Relaxed point defects in NbSi2 (P6222)

Each is one defect in a periodic cell, named by the atoms that it adds and removes. Nearby atoms may have rearranged, and its site needn't be the most stable one. Unless it was free, the lattice is the bulk crystal's, which may come from another functional.

Zr in place of one Nb atom (Nb23Si48Zr), relaxed in r2SCAN:
72
Lattice="4.7955 8.3061 0 4.7955 -8.3061 0 0 0 -13.1587" pbc="T T T"
Si 4.771 -6.978 -13.157
Si 2.401 -2.865 -13.157
Si 4.827 -1.325 -13.157
Si 7.196 2.835 -13.157
Nb 4.799 4.155 -13.155
Si 3.542 -4.81 -10.964
Si 6.056 -3.492 -10.964
Nb 3.597 -2.072 -10.962
Nb 8.386 -2.078 -10.956
Si 5.951 -0.662 -10.957
Si 8.443 0.665 -10.957
Nb 1.205 2.076 -10.963
Nb 6.008 2.082 -10.956
Si 3.548 3.497 -10.957
Si 6.05 4.813 -10.957
Si 1.134 -0.672 -10.927
Si 3.669 0.676 -10.927
Nb 3.597 -6.227 -8.767
Si 6.055 -4.81 -8.771
Si 3.543 -3.492 -8.771
Nb 1.2 -2.078 -8.76
Nb 6.001 -2.075 -8.767
Si 3.657 -0.662 -8.766
Si 8.451 -0.658 -8.767
Si 1.145 0.666 -8.766
Si 5.942 0.662 -8.767
Nb 3.602 2.082 -8.76
Si 6.055 3.496 -8.768
Si 3.543 4.814 -8.768
Si 4.797 -6.986 -6.581
Nb 4.799 -4.151 -6.58
Si 2.401 -2.838 -6.578
Si 7.197 -2.836 -6.578
Si 4.801 -1.316 -6.581
Nb 2.401 0.002 -6.578
Nb 7.197 0.002 -6.578
Si 4.801 1.32 -6.576
Si 2.401 2.842 -6.578
Si 7.197 2.84 -6.578
Nb 4.799 4.155 -6.576
Si 4.797 6.99 -6.575
Nb 5.996 -6.224 -4.396
Si 3.543 -4.81 -4.388
Si 6.055 -3.492 -4.388
Nb 3.602 -2.078 -4.396
Si 1.145 -0.662 -4.39
Si 5.942 -0.658 -4.389
Si 3.657 0.666 -4.39
Si 8.451 0.662 -4.389
Nb 6.001 2.079 -4.389
Si 3.543 3.496 -4.385
Si 6.055 4.814 -4.385
Nb 3.597 6.231 -4.389
Si 6.05 -4.809 -2.2
Si 3.548 -3.493 -2.2
Nb 1.205 -2.072 -2.194
Nb 6.008 -2.078 -2.2
Si 3.668 -0.672 -2.229
Si 8.442 -0.662 -2.199
Si 1.134 0.676 -2.229
Si 5.951 0.666 -2.199
Nb 3.597 2.076 -2.194
Nb 8.386 2.082 -2.2
Si 6.056 3.496 -2.192
Si 3.542 4.814 -2.192
Nb 4.799 -4.151 -0.001
Si 7.196 -2.831 0.001
Zr 2.401 0.002 0.001
Nb 7.197 0.002 0.001
Si 4.827 1.329 0.001
Si 2.401 2.869 0.001
Si 4.771 6.982 0.001
